Relaxed surfaces of Sr5Fe5O14 (C2/m)

Miller indices refer to the conventional cell with roughly a = 16.3 Å, b = 5.4 Å, c = 6.7 Å, beta = 105.8°. A slab's termination, or an adsorbate's site, needn't be the most stable one. Unless it was free, the lattice is the bulk crystal's, which may come from another functional.

A (111) slab (30 Fe, 84 O and 30 Sr atoms), relaxed in r2SCAN with the first 76 atoms held:
144
Lattice="8.6382 0 0 0.0935 17.1754 0 0 0 27.0398" pbc="T T F"
O 3.411 1.598 11.567
O 6.831 3.494 11.606
O 3.458 10.186 11.567
O 6.877 12.082 11.606
O 6.063 0.852 11.675
Fe 7.758 1.738 11.654
O 0.883 2.809 11.675
Fe 2.636 3.352 11.654
O 4.233 4.337 11.678
Fe 6.087 5.146 11.675
O 7.94 5.956 11.673
O 5.343 6.798 11.745
Fe 0.899 6.941 11.697
O 2.652 7.484 11.676
Fe 4.415 8.555 11.697
O 6.11 9.44 11.675
Fe 7.805 10.325 11.654
O 0.929 11.397 11.675
Fe 2.683 11.939 11.654
O 4.28 12.925 11.678
Fe 6.133 13.734 11.675
O 7.987 14.543 11.673
O 5.389 15.386 11.745
Fe 0.945 15.529 11.697
O 2.699 16.071 11.676
Fe 4.462 17.143 11.697
O 0.077 0.107 11.784
O 0.124 8.694 11.784
Sr 5.141 2.558 13.541
O 2.583 3.516 13.523
O 1.013 6.668 13.509
Sr 5.188 11.146 13.541
O 2.63 12.104 13.523
O 1.06 15.256 13.509
Sr 1.749 0.852 13.611
Sr 0.038 4.286 13.609
Sr 6.965 7.72 13.607
O 4.381 8.58 13.609
Sr 1.796 9.44 13.611
Sr 0.085 12.874 13.609
Sr 7.012 16.308 13.607
O 4.427 17.168 13.609
O 7.702 1.904 13.709
O 6.131 5.056 13.695
Sr 3.573 6.014 13.677
O 7.748 10.492 13.709
O 6.178 13.644 13.695
Sr 3.62 14.602 13.677
O 8.638 8.465 15.434
O 8.684 17.053 15.434
Fe 4.299 0.017 15.521
O 6.062 1.088 15.542
Fe 7.816 1.631 15.521
O 3.372 1.773 15.473
O 0.775 2.616 15.545
Fe 2.628 3.426 15.542
O 4.481 4.235 15.54
O 7.832 5.763 15.543
O 2.651 7.719 15.542
Fe 4.346 8.605 15.521
O 6.109 9.676 15.542
Fe 7.863 10.219 15.521
O 3.419 10.361 15.473
O 0.821 11.204 15.545
Fe 2.675 12.013 15.542
O 4.528 12.823 15.54
O 7.879 14.351 15.543
O 2.698 16.307 15.542
O 1.884 5.078 15.612
Fe 6.078 5.22 15.564
Fe 0.957 6.834 15.564
O 1.931 13.665 15.612
Fe 6.125 13.808 15.564
Fe 1.003 15.422 15.564
O 5.303 6.974 15.651
O 5.35 15.561 15.651
O 7.248 3.288 7.642
O 7.295 11.876 7.642
O 5.848 0.694 7.681
O 4.524 4.503 7.705
O 1.651 5.141 7.708
O 5.894 9.283 7.681
O 4.57 13.091 7.705
O 1.697 13.728 7.708
Fe 7.519 1.469 7.836
Fe 6.367 4.885 7.82
O 7.781 6.104 7.783
Fe 0.901 6.867 7.827
O 2.635 7.659 7.769
O 0.122 8.579 7.806
Fe 7.565 10.057 7.836
Fe 6.414 13.472 7.82
O 7.828 14.692 7.783
Fe 0.947 15.455 7.827
O 2.682 16.246 7.769
O 0.17 17.166 7.806
Fe 4.023 0.276 7.86
O 3.136 1.903 7.852
Fe 2.858 3.727 7.876
Fe 4.069 8.864 7.861
O 3.182 10.491 7.852
Fe 2.905 12.315 7.876
O 7.823 1.7 9.698
Sr 8.654 4.311 9.698
O 6.096 5.211 9.69
Sr 3.553 6.086 9.688
Sr 6.982 7.677 9.748
O 4.389 8.459 9.672
O 7.87 10.288 9.698
Sr 8.7 12.899 9.699
O 6.143 13.799 9.69
Sr 3.6 14.674 9.688
Sr 7.028 16.265 9.748
O 4.435 17.047 9.672
Sr 1.665 0.783 9.769
Sr 5.188 2.556 9.801
O 2.52 3.667 9.797
O 0.95 6.794 9.827
Sr 1.711 9.371 9.769
Sr 5.234 11.143 9.801
O 2.566 12.254 9.797
O 0.997 15.382 9.827
Sr 1.809 0.787 17.328
Sr 3.522 6.053 17.278
Sr 7.017 7.673 17.34
Sr 1.855 9.375 17.328
Sr 3.569 14.641 17.278
Sr 7.063 16.261 17.34
O 7.575 2.133 17.409
Sr 5.031 2.529 17.371
Sr 0.209 4.359 17.394
O 6.171 4.999 17.387
O 7.622 10.721 17.409
Sr 5.077 11.116 17.371
Sr 0.256 12.947 17.394
O 6.218 13.587 17.387
O 4.286 0.085 17.516
O 2.642 3.398 17.483
O 0.929 6.806 17.506
O 4.333 8.673 17.516
O 2.689 11.986 17.483
O 0.976 15.393 17.506
O 8.133 1.105 18.296
O 8.18 9.692 18.296

A (111) slab (30 Fe, 84 O and 30 Sr atoms), relaxed in r2SCAN with the first 48 atoms held:
144
Lattice="8.6382 0 0 0.0935 17.1754 0 0 0 25.2761" pbc="T T F"
O 3.411 1.598 11.567
O 6.831 3.494 11.606
O 3.458 10.186 11.567
O 6.877 12.082 11.606
O 6.063 0.852 11.675
Fe 7.758 1.738 11.654
O 0.883 2.809 11.675
Fe 2.636 3.352 11.654
O 4.233 4.337 11.678
Fe 6.087 5.146 11.675
O 7.94 5.956 11.673
O 5.343 6.798 11.745
Fe 0.899 6.941 11.697
O 2.652 7.484 11.676
Fe 4.415 8.555 11.697
O 6.11 9.44 11.675
Fe 7.805 10.325 11.654
O 0.929 11.397 11.675
Fe 2.683 11.939 11.654
O 4.28 12.925 11.678
Fe 6.133 13.734 11.675
O 7.987 14.543 11.673
O 5.389 15.386 11.745
Fe 0.945 15.529 11.697
O 2.699 16.071 11.676
Fe 4.462 17.143 11.697
O 0.077 0.107 11.784
O 0.124 8.694 11.784
Sr 5.141 2.558 13.541
O 2.583 3.516 13.523
O 1.013 6.668 13.509
Sr 5.188 11.146 13.541
O 2.63 12.104 13.523
O 1.06 15.256 13.509
Sr 1.749 0.852 13.611
Sr 0.038 4.286 13.609
Sr 6.965 7.72 13.607
O 4.381 8.58 13.609
Sr 1.796 9.44 13.611
Sr 0.085 12.874 13.609
Sr 7.012 16.308 13.607
O 4.427 17.168 13.609
O 7.702 1.904 13.709
O 6.131 5.056 13.695
Sr 3.573 6.014 13.677
O 7.748 10.492 13.709
O 6.178 13.644 13.695
Sr 3.62 14.602 13.677
O 4.672 4.947 7.53
O 4.719 13.535 7.53
O 5.924 0.597 7.749
O 5.971 9.185 7.749
O 0.792 2.532 7.803
O 6.817 3.278 7.753
Fe 6.319 4.967 7.849
O 1.746 5.228 7.75
O 7.777 6.03 7.78
O 2.713 7.795 7.799
O 0.839 11.119 7.803
O 6.864 11.866 7.753
Fe 6.366 13.554 7.849
O 1.792 13.816 7.75
O 7.824 14.617 7.78
O 2.76 16.383 7.799
Fe 4.186 0.271 7.927
Fe 7.773 1.638 7.859
O 3.514 1.978 7.898
Fe 2.362 3.434 7.88
Fe 0.945 6.881 7.868
O 0.084 8.484 7.87
Fe 4.232 8.859 7.927
Fe 7.82 10.225 7.859
O 3.561 10.565 7.898
Fe 2.409 12.021 7.88
Fe 0.991 15.469 7.868
O 0.13 17.072 7.87
Sr 3.543 6.032 9.585
Sr 3.59 14.62 9.585
Sr 1.672 0.826 9.708
O 7.756 1.682 9.748
Sr 5.211 2.582 9.745
Sr 8.616 4.285 9.689
O 6.07 5.237 9.699
Sr 6.995 7.723 9.72
O 4.449 8.424 9.694
Sr 1.719 9.414 9.708
O 7.803 10.269 9.748
Sr 5.257 11.17 9.745
Sr 8.662 12.872 9.689
O 6.117 13.824 9.699
Sr 7.041 16.31 9.72
O 4.496 17.011 9.694
O 2.542 3.659 9.81
O 0.96 6.779 9.835
O 2.589 12.247 9.81
O 1.006 15.367 9.835
O 6.061 1.083 15.549
Fe 7.8 1.672 15.545
O 3.364 1.774 15.514
O 8.635 8.486 15.47
O 6.108 9.671 15.549
Fe 7.847 10.26 15.545
O 3.411 10.362 15.514
O 8.682 17.073 15.47
Fe 4.316 0.007 15.573
O 0.753 2.628 15.555
Fe 2.619 3.435 15.604
O 4.504 4.232 15.557
O 1.882 5.104 15.61
Fe 6.093 5.175 15.579
O 7.831 5.769 15.558
Fe 0.943 6.837 15.612
O 5.311 6.935 15.608
O 2.638 7.721 15.56
Fe 4.362 8.594 15.573
O 0.8 11.216 15.555
Fe 2.666 12.023 15.604
O 4.551 12.819 15.557
O 1.929 13.692 15.61
Fe 6.14 13.763 15.579
O 7.878 14.357 15.558
Fe 0.99 15.425 15.612
O 5.358 15.523 15.608
O 2.685 16.309 15.56
Sr 1.746 0.829 17.257
Sr 3.52 6.056 17.283
Sr 6.99 7.76 17.257
Sr 1.793 9.417 17.257
Sr 3.566 14.644 17.283
Sr 7.037 16.348 17.257
O 7.739 1.81 17.402
Sr 5.111 2.515 17.36
Sr 0.133 4.316 17.379
O 6.196 4.945 17.407
O 7.786 10.398 17.402
Sr 5.158 11.103 17.36
Sr 0.18 12.904 17.379
O 6.243 13.533 17.407
O 4.319 0.056 17.547
O 2.633 3.408 17.512
O 4.366 8.644 17.547
O 2.68 11.996 17.512
O 0.884 6.853 17.558
O 0.931 15.441 17.558

A (11-1) slab (30 Fe, 84 O and 30 Sr atoms), relaxed in r2SCAN with the first 58 atoms held:
144
Lattice="8.6382 0 0 1.8143 15.7619 0 0 0 28.493" pbc="T T F"
O 4.187 0.092 11.914
Sr 6.919 3.986 11.934
O 9.413 7.973 11.914
Sr 3.507 11.867 11.934
O 3.372 7.203 12.265
O 8.598 15.084 12.265
O 0.966 3.022 12.365
Fe 7.816 7.103 12.376
O 6.192 10.903 12.365
Fe 4.404 14.984 12.376
O 6.062 6.64 12.661
O 2.65 14.521 12.661
Sr 3.527 2.534 12.833
Sr 8.753 10.415 12.833
O 8.591 5.532 13.161
Fe 4.299 5.696 13.168
O 5.179 13.413 13.161
Fe 9.525 13.577 13.168
O 6.084 1.709 13.319
O 2.673 9.589 13.319
Sr 8.63 0.995 13.621
O 2.605 4.936 13.621
Sr 5.218 8.876 13.621
O 7.831 12.817 13.621
O 2.537 0.282 13.924
O 7.763 8.163 13.924
Fe 0.91 4.175 14.075
O 5.256 4.339 14.082
Fe 6.136 12.056 14.075
O 1.845 12.22 14.082
Sr 1.682 7.337 14.41
Sr 6.909 15.218 14.41
O 7.785 3.231 14.582
O 4.373 11.112 14.582
Fe 6.031 2.769 14.866
O 4.243 6.85 14.877
Fe 2.619 10.65 14.866
O 9.469 14.731 14.877
O 1.837 2.668 14.978
O 7.063 10.549 14.978
O 4.435 1.898 15.329
Sr 6.929 5.885 15.308
O 9.661 9.779 15.329
Sr 3.517 13.766 15.308
Fe 2.581 1.194 15.728
O 0.875 5.135 15.728
Fe 7.807 9.075 15.728
O 6.101 13.016 15.728
O 0.728 0.49 16.128
Sr 3.46 4.384 16.148
O 5.954 8.371 16.128
Sr 8.686 12.265 16.148
O 8.552 7.602 16.478
O 5.14 15.482 16.478
O 6.146 3.42 16.579
Fe 4.357 7.501 16.59
O 2.734 11.301 16.579
Fe 9.583 15.382 16.59
O 6.144 0.127 7.275
O 2.732 8.008 7.275
O 9.162 6.287 8.287
Fe 2.394 6.673 8.282
O 5.75 14.168 8.287
Fe 7.621 14.554 8.282
Sr 7.105 1.964 8.707
Sr 3.693 9.845 8.707
O 3.356 5.241 8.906
O 8.583 13.122 8.906
O 6.106 4.527 9.046
O 2.694 12.408 9.046
Fe 7.819 5.276 9.104
Fe 4.407 13.157 9.104
O 0.956 1.114 9.295
O 6.182 8.995 9.295
Sr 3.447 0.631 9.445
Sr 8.674 8.512 9.445
O 8.659 3.841 9.848
Fe 4.361 3.922 9.813
O 2.609 7.686 9.803
O 5.247 11.722 9.848
Fe 9.588 11.803 9.813
O 7.835 15.567 9.803
Sr 5.105 6.948 10.279
Sr 10.332 14.829 10.279
O 2.671 2.86 10.364
O 7.897 10.741 10.364
O 5.296 2.285 10.482
O 1.884 10.166 10.482
Fe 0.91 2.329 10.621
O 7.642 6.45 10.593
Fe 6.136 10.209 10.621
O 4.23 14.331 10.593
O 7.866 1.52 11.121
O 4.454 9.401 11.121
Sr 1.781 5.387 11.154
Sr 7.007 13.268 11.154
Fe 6.045 0.823 11.521
O 4.432 4.767 11.48
Fe 2.633 8.704 11.521
O 9.658 12.648 11.48
O 2.58 7.055 16.84
O 7.806 14.936 16.84
Sr 8.732 2.964 16.972
Sr 5.32 10.845 16.972
O 5.146 5.945 17.369
Fe 0.875 6.111 17.39
O 1.734 13.826 17.368
Fe 6.101 13.992 17.39
O 2.646 2.06 17.61
O 7.872 9.94 17.61
O 7.803 5.291 17.732
O 4.391 13.172 17.732
Sr 5.102 1.413 17.833
Sr 1.69 9.294 17.833
O 1.765 4.639 18.087
O 6.991 12.52 18.087
O 7.669 0.661 18.152
O 4.257 8.542 18.152
Fe 6.088 4.579 18.365
Fe 2.676 12.46 18.365
Sr 6.935 7.718 18.549
Sr 3.523 15.599 18.549
O 4.329 3.708 18.752
O 9.556 11.589 18.752
O 0.822 7.007 18.957
O 6.048 14.888 18.957
Fe 2.598 3.245 19.141
Fe 7.824 11.126 19.141
O 7.074 3.064 19.224
O 3.662 10.945 19.224
O 1.002 2.253 19.626
Sr 3.689 6.154 19.606
O 6.228 10.134 19.626
Sr 8.915 14.035 19.605
Fe 7.947 1.598 19.743
Fe 4.535 9.479 19.743
O 6.208 5.607 19.812
O 2.796 13.488 19.812
Sr 8.691 4.813 20.116
Sr 5.279 12.694 20.116
O 2.449 4.234 20.566
O 7.675 12.115 20.565
O 7.885 0.285 20.806
O 4.472 8.166 20.806

A (40-1) slab (30 Fe, 84 O and 30 Sr atoms), relaxed in r2SCAN with the first 68 atoms held:
144
Lattice="5.466 0 0 0 27.3575 0 0 0 26.9101" pbc="T T F"
O 1.437 4.053 11.537
O 4.029 4.053 11.537
O 1.296 17.731 11.537
O 4.17 17.731 11.537
O 1.429 1.447 11.656
O 4.037 1.447 11.656
Fe 0 5.522 11.714
Fe 0 10.932 11.679
O 1.304 15.125 11.656
O 4.162 15.125 11.656
Fe 2.733 19.2 11.714
Fe 2.733 24.611 11.679
Fe 0 0.019 11.754
Fe 2.733 2.785 11.83
O 1.366 6.859 11.754
O 4.099 6.859 11.754
Fe 2.733 8.195 11.794
Fe 2.733 13.698 11.754
Fe 0 16.464 11.83
O 1.366 20.537 11.754
O 4.099 20.537 11.754
Fe 0 21.874 11.794
O 1.304 12.27 11.852
O 4.162 12.27 11.852
O 1.429 25.949 11.852
O 4.037 25.949 11.852
O 1.296 9.664 11.971
O 4.17 9.664 11.971
O 1.437 23.343 11.971
O 4.029 23.343 11.971
O 0 0.114 13.565
O 0 5.333 13.6
O 2.733 13.793 13.565
O 2.733 19.012 13.6
Sr 2.733 0.111 13.651
Sr 0 2.748 13.672
O 2.733 2.904 13.745
Sr 2.733 5.49 13.673
Sr 0 8.127 13.694
Sr 2.733 10.958 13.672
Sr 0 13.79 13.651
Sr 2.733 16.426 13.672
O 0 16.583 13.745
Sr 0 19.169 13.673
Sr 2.733 21.805 13.694
Sr 0 24.637 13.672
O 2.733 8.124 13.78
O 0 21.803 13.78
O 1.296 12.252 15.373
O 4.17 12.252 15.373
O 1.437 25.931 15.373
O 4.029 25.931 15.373
Fe 0 5.453 15.515
O 1.304 9.646 15.493
O 4.162 9.646 15.493
Fe 2.733 19.132 15.515
O 1.429 23.325 15.493
O 4.037 23.325 15.493
Fe 0 0.043 15.55
O 1.366 1.379 15.591
O 4.099 1.379 15.591
Fe 2.733 2.716 15.631
Fe 2.733 8.219 15.591
Fe 2.733 13.721 15.55
O 1.366 15.058 15.591
O 4.099 15.058 15.591
Fe 0 16.395 15.631
Fe 0 21.897 15.591
O 4.065 1.38 7.715
O 1.658 4.151 7.732
O 3.939 9.671 7.722
O 1.332 15.059 7.714
O 4.391 17.83 7.732
O 1.206 23.35 7.722
O 4.436 4.166 7.838
O 1.27 11.99 7.762
O 4.017 12.689 7.797
O 1.703 17.845 7.838
O 4.003 25.669 7.762
O 1.284 26.367 7.797
Fe 3.064 2.975 7.871
Fe 0.265 5.523 7.934
O 4.322 6.867 7.942
O 1.511 6.999 7.88
Fe 5.076 11.2 7.895
Fe 2.347 13.455 7.915
Fe 0.331 16.653 7.871
Fe 2.998 19.202 7.934
O 1.589 20.545 7.942
O 4.244 20.678 7.88
Fe 2.343 24.878 7.895
Fe 5.08 27.134 7.915
Fe 3.021 8.078 7.978
Fe 0.288 21.757 7.978
O 2.647 2.593 9.548
O 5.38 16.271 9.548
O 5.391 10.855 9.748
O 2.658 24.534 9.748
Sr 0.043 2.756 9.837
O 0.137 5.513 9.801
Sr 2.808 5.474 9.82
O 2.715 8.433 9.847
O 2.645 13.649 9.839
Sr 2.776 16.435 9.837
Sr 0.076 19.153 9.82
O 2.87 19.191 9.801
O 5.448 22.112 9.847
O 5.378 27.328 9.839
Sr 2.683 0.068 9.905
Sr 0.061 8.186 9.884
Sr 2.684 10.96 9.926
Sr 5.416 13.747 9.905
Sr 2.794 21.864 9.884
Sr 5.417 24.639 9.926
O 1.334 4.146 15.599
O 4.135 4.147 15.598
O 1.339 6.825 15.552
O 4.124 6.827 15.552
O 1.402 17.825 15.598
O 4.067 17.824 15.599
O 1.391 20.506 15.552
O 4.072 20.504 15.552
Fe 0 10.965 15.718
Fe 2.733 24.644 15.718
Sr 0 8.18 17.246
Sr 2.733 21.859 17.246
Sr 0 2.787 17.283
Sr 2.733 5.465 17.254
Sr 2.733 10.984 17.258
Sr 0 13.666 17.262
Sr 2.733 16.465 17.283
Sr 0 19.144 17.254
Sr 0 24.662 17.258
Sr 2.733 27.345 17.262
O 0 5.497 17.448
O 2.732 8.275 17.427
O 2.733 13.537 17.427
O 2.733 19.176 17.448
O 5.465 21.953 17.427
O 0 27.216 17.427
O 2.734 2.79 17.521
O 0.001 16.469 17.521
O 0 11.027 17.617
O 2.733 24.706 17.617

A (100) slab (10 Fe, 28 O and 10 Sr atoms, net moment 0.7 μB), relaxed in r2SCAN with the first 21 atoms held:
48
Lattice="5.466 0 0 0 6.6889 0 0 0 31.092" pbc="T T F"
O 1.366 2.428 12.362
O 4.099 2.428 12.362
O 0 0.12 12.999
Sr 2.733 0.207 13.148
Fe 2.733 3.5 13.161
O 1.296 4.602 14.149
O 4.17 4.602 14.149
Fe 0 5.808 14.636
O 2.733 2.302 14.747
Sr 0 2.354 14.678
O 1.304 0.116 15.546
O 4.162 0.116 15.546
Fe 2.733 1.341 16.285
Sr 2.733 4.686 16.285
O 1.304 2.567 17.023
O 4.162 2.567 17.023
O 2.733 0.381 17.822
Sr 0 0.329 17.891
Fe 0 3.564 17.933
O 1.296 4.77 18.42
O 4.17 4.77 18.42
O 0.359 2.348 7.36
Sr 0.045 0.231 8.517
Fe 0.029 3.601 8.511
O 4.084 4.775 8.983
O 1.416 4.765 9.083
O 5.392 2.511 9.995
Fe 2.76 5.729 9.994
Sr 2.731 2.534 10.166
O 4.064 0.244 10.507
O 1.479 0.299 10.487
Fe 5.463 1.348 11.573
Sr 0.003 4.637 11.631
O 2.748 4.714 11.632
Sr 2.728 2.488 19.359
Fe 2.744 5.892 19.391
O 0.016 2.547 19.589
O 1.31 0.255 20.199
O 4.015 0.372 20.173
O 2.848 4.669 20.852
Sr 0.058 4.702 20.95
Fe 5.447 1.283 21.08
O 1.477 2.436 21.92
O 4.197 2.533 22.026
O 5.4 0.153 22.395
Fe 2.771 3.526 22.363
Sr 2.712 0.222 22.476
O 2.32 4.689 23.484

A (20-1) slab (20 Fe, 56 O and 20 Sr atoms), relaxed in r2SCAN with the first 34 atoms held:
96
Lattice="5.466 0 0 0 18.1056 0 0 0 26.9944" pbc="T T F"
Fe 0 7.384 11.591
Fe 2.733 16.437 11.591
Sr 2.733 1.616 12.172
O 0 1.789 12.171
Sr 0 10.669 12.172
O 2.733 10.842 12.171
O 1.429 6.133 12.285
O 4.037 6.133 12.285
O 1.304 15.186 12.285
O 4.162 15.186 12.285
Fe 2.733 4.847 12.695
Fe 0 13.9 12.695
O 0 8.238 13.191
O 2.733 17.291 13.191
Sr 2.733 8.272 13.27
Sr 0 17.325 13.27
O 1.437 3.823 13.497
O 4.029 3.823 13.497
O 1.296 12.876 13.497
O 4.17 12.876 13.497
Fe 0 2.418 13.959
Fe 2.733 11.47 13.959
O 1.366 1.19 14.49
O 4.099 1.19 14.49
Sr 0 5.716 14.49
O 1.366 10.243 14.49
O 4.099 10.243 14.49
Sr 2.733 14.769 14.49
Fe 0 9.015 15.02
Fe 2.733 18.067 15.02
O 1.437 7.609 15.482
O 4.029 7.609 15.482
O 1.296 16.662 15.482
O 4.17 16.662 15.482
O 4.696 6.979 7.562
O 1.961 16.031 7.563
Fe 5.386 5.59 8.304
Fe 2.653 14.643 8.304
O 1.425 4.631 8.529
O 4.158 13.683 8.529
O 4.076 4.455 8.751
Sr 5.403 8.992 8.846
O 1.342 13.507 8.751
Sr 2.67 18.045 8.846
Fe 2.659 3.341 9.242
Fe 5.392 12.394 9.242
O 1.314 1.924 9.594
O 4.047 10.977 9.595
O 4.048 1.888 9.691
O 1.315 10.94 9.691
O 0.106 6.497 9.943
O 2.84 15.55 9.943
Sr 2.753 6.451 9.981
Sr 0.02 15.504 9.981
Fe 5.432 0.922 10.419
Fe 2.699 9.975 10.419
O 1.437 8.616 10.817
O 4.021 8.629 10.811
O 1.288 17.682 10.811
O 4.17 17.669 10.817
O 2.658 3.979 11.01
Sr 5.442 4.058 11.044
O 5.391 13.032 11.01
Sr 2.709 13.111 11.044
Sr 2.732 3.16 15.649
Sr 5.465 12.213 15.649
O 5.445 3.15 15.812
O 2.712 12.203 15.812
Fe 2.709 6.581 16.302
Fe 5.442 15.634 16.302
O 1.402 5.227 16.634
O 3.984 5.251 16.645
O 1.251 14.304 16.645
O 4.135 14.28 16.634
O 2.829 0.623 16.832
Sr 0.014 0.733 16.777
O 0.096 9.675 16.832
Sr 2.747 9.786 16.777
Fe 5.454 4.076 17.42
Fe 2.721 13.129 17.42
Sr 5.409 7.366 17.908
Sr 2.676 16.418 17.908
O 2.669 7.337 18.021
O 5.402 16.39 18.021
O 1.396 2.801 18.101
O 4.067 2.793 18.124
O 1.334 11.846 18.124
O 4.128 11.854 18.101
Fe 2.717 1.64 18.408
Fe 5.45 10.693 18.408
Sr 2.703 4.909 18.86
O 5.45 5.06 18.895
Sr 5.436 13.961 18.86
O 2.717 14.113 18.895
O 2.252 0.368 19.392
O 4.985 9.42 19.392

A (310) slab (30 Fe, 84 O and 30 Sr atoms, net moment 0.4 μB), relaxed in r2SCAN:
144
Lattice="6.6889 0 0 2.343 22.6965 0 0 0 28.2943" pbc="T T F"
O 6.9 6.415 8.039
O 4.631 18.04 7.992
O 6.648 8.892 8.588
O 2.078 17.278 8.794
O 4.408 5.855 8.91
Fe 5.754 7.461 8.856
Sr 2.133 7.768 8.893
Fe 3.376 18.565 9.027
Sr 6.723 18.99 9.044
O 6.777 2.055 9.081
O 4.556 13.345 9.099
Sr 6.818 4.587 9.622
O 2.335 19.94 9.575
O 6.982 14.285 9.684
Sr 4.687 15.774 9.685
O 2.526 3.015 9.789
Fe 3.49 4.595 9.787
O 4.374 8.376 9.837
Fe 7.924 15.862 9.754
O 6.647 21.588 9.931
O 2.223 10.311 9.972
Sr 4.639 1.418 10.255
Sr 2.412 12.747 10.253
Fe 1.154 1.646 10.357
Fe 5.601 12.856 10.366
O 4.454 18.614 10.469
O 6.626 7.067 10.571
O 6.759 16.972 10.704
O 2.326 5.664 10.778
O 4.571 11.264 10.837
O 9.005 22.588 10.839
O 2.542 15.428 10.948
Fe 8.019 21.035 10.943
O 4.743 4.055 11.005
Fe 3.515 9.658 10.963
Sr 6.674 9.673 11.011
Sr 4.478 21.083 11.169
O 6.888 19.6 11.528
O 2.46 0.879 11.593
O 0.285 2.585 11.613
O 2.258 8.347 11.605
O 6.971 12.257 11.598
O 4.829 13.969 11.589
Fe 1.156 6.736 11.925
Sr 4.513 6.772 11.944
Fe 5.7 18.038 11.974
Sr 2.351 18.039 12.092
O 4.577 16.575 12.291
O 6.859 5.163 12.404
O 2.318 20.623 12.541
O 4.495 9.295 12.591
Sr 2.321 3.734 12.686
Fe 5.733 3.693 12.667
Fe 3.54 14.982 12.673
Sr 6.836 14.987 12.707
O 4.586 1.919 12.791
O 2.415 13.279 12.807
O 6.701 7.78 13.133
O 4.575 19.161 13.107
Fe 3.376 0.678 13.314
Fe 7.892 11.977 13.333
Sr 0.123 0.614 13.359
Sr 4.66 11.906 13.364
O 6.894 10.459 13.591
O 6.827 17.649 13.615
O 4.71 21.815 13.626
O 2.312 6.33 13.674
O 4.494 4.616 13.788
O 2.323 15.945 13.81
Sr 2.343 8.875 14.147
Fe 5.687 8.875 14.147
O 4.66 14.606 14.141
Fe 3.514 20.223 14.147
Sr 6.859 20.223 14.147
O 6.715 3.143 14.153
O 2.363 1.804 14.484
O 6.881 13.133 14.506
O 2.374 11.42 14.62
O 4.548 0.1 14.68
O 4.481 7.29 14.703
O 2.319 18.631 14.668
Sr 6.715 5.843 14.93
Sr 4.563 17.135 14.935
Fe 3.483 5.773 14.961
Fe 7.999 17.071 14.98
O 4.674 9.969 15.161
O 2.454 21.284 15.188
O 2.271 4.471 15.487
O 6.789 15.83 15.503
Fe 1.146 2.768 15.621
Sr 4.539 2.762 15.588
Sr 2.365 14.015 15.608
Fe 5.641 14.057 15.627
O 6.88 8.455 15.704
O 4.71 19.823 15.753
O 4.515 12.586 15.891
O 6.797 1.174 16.004
Sr 4.678 22.406 16.202
Fe 8.018 22.407 16.32
Fe 3.53 11.014 16.369
Sr 6.861 10.977 16.35
O 6.546 3.78 16.706
O 4.404 5.493 16.697
O 2.428 9.403 16.689
O 4.401 15.164 16.681
O 2.226 16.87 16.701
O 6.83 20.845 16.766
Sr 2.55 19.363 17.126
O 2.144 2.321 17.347
Fe 1.171 8.091 17.331
Sr 4.701 8.076 17.283
O 6.632 13.694 17.29
Fe 5.699 19.411 17.352
O 6.803 6.485 17.457
O 2.36 12.085 17.516
O 4.713 17.858 17.455
O 4.616 0.778 17.59
O 4.749 10.682 17.724
O 2.575 21.832 17.825
Fe 5.774 4.893 17.928
Fe 3.532 16.103 17.938
Sr 2.274 5.002 18.042
Sr 6.736 16.331 18.04
O 2.463 7.439 18.322
O 7.071 18.858 18.363
Fe 3.451 1.887 18.54
O 7 9.373 18.457
Fe 7.884 13.154 18.507
O 2.16 14.734 18.505
Sr 6.688 1.976 18.61
O 4.393 3.464 18.61
Sr 4.557 13.162 18.672
O 4.694 20.506 18.72
O 6.819 4.405 19.195
O 4.598 15.695 19.213
Sr 6.994 21.456 19.251
Fe 3.653 21.881 19.268
Sr 2.553 9.981 19.401
Fe 5.62 10.289 19.439
O 6.967 11.895 19.385
O 2.608 0.471 19.501
O 4.727 8.858 19.706
O 4.475 11.334 20.255
O 2.398 22.406 20.302
